Relaxed structures: R-3c Fe2O3(0001) on R-3c Cr2O3(0001)

1 cell of Fe2O3(0001) on 1 of Cr2O3(0001), with [11-20] along [1-210]; the film is strained by −1.0% and −1.0% in the plane and +0.6% along its normal. The learned potential PET-MAD placed the film on the substrate, for up to three pairs of terminations. DFT then relaxed up to 6 Å on each side of the interface, with the rest of the substrate held and the rest of the film rigid, and the same atoms of each slab alone.

The strained slab of R-3c Fe2O3(0001) alone (20 Fe and 30 O atoms), relaxed in r2SCAN+rVV10:
50
Lattice="4.943 0 0 -2.4715 4.2808 0 0 0 34.56" pbc="T T F"
Fe 2.469 1.427 6.557
O -0.737 1.485 6.922
O 1.55 2.903 6.923
O -0.822 4.175 6.922
Fe 4.94 0.001 7.845
Fe -0.003 2.854 8.241
O 0.759 1.342 9.221
O -1.693 2.95 9.221
O 0.925 4.271 9.221
Fe 2.469 1.428 10.093
Fe 4.94 0.001 10.686
O 1.706 0.146 11.544
O 3.961 1.408 11.545
O 1.74 2.729 11.544
Fe -0.002 2.855 12.368
Fe 2.469 1.429 13.005
O 0.726 1.553 13.828
O -1.493 2.874 13.829
O 0.759 4.138 13.83
Fe 4.941 0.001 14.686
Fe -0.002 2.855 15.28
O -0.731 1.302 16.137
O 1.706 3 16.138
O -0.983 4.262 16.138
Fe 2.469 1.428 16.962
Fe 4.941 0.002 17.598
O 3.198 0.127 18.422
O 0.978 1.447 18.423
O 3.231 2.711 18.423
Fe -0.002 2.855 19.28
Fe 2.469 1.428 19.873
O -0.766 1.573 20.731
O 1.489 2.835 20.731
O -0.731 4.156 20.73
Fe 4.94 0.001 21.555
Fe -0.003 2.856 22.192
O 3.45 0.02 23.016
O 0.759 1.284 23.016
O 3.198 2.98 23.015
Fe 2.468 1.428 23.867
Fe 4.94 0.002 24.409
O 1.712 0.099 25.278
O 3.999 1.437 25.279
O 1.696 2.751 25.28
Fe -0.003 2.855 26.285
Fe 2.469 1.428 26.63
O 0.824 1.556 27.537
O -1.54 2.789 27.538
O 0.708 4.221 27.538
Fe 4.94 0.001 27.69
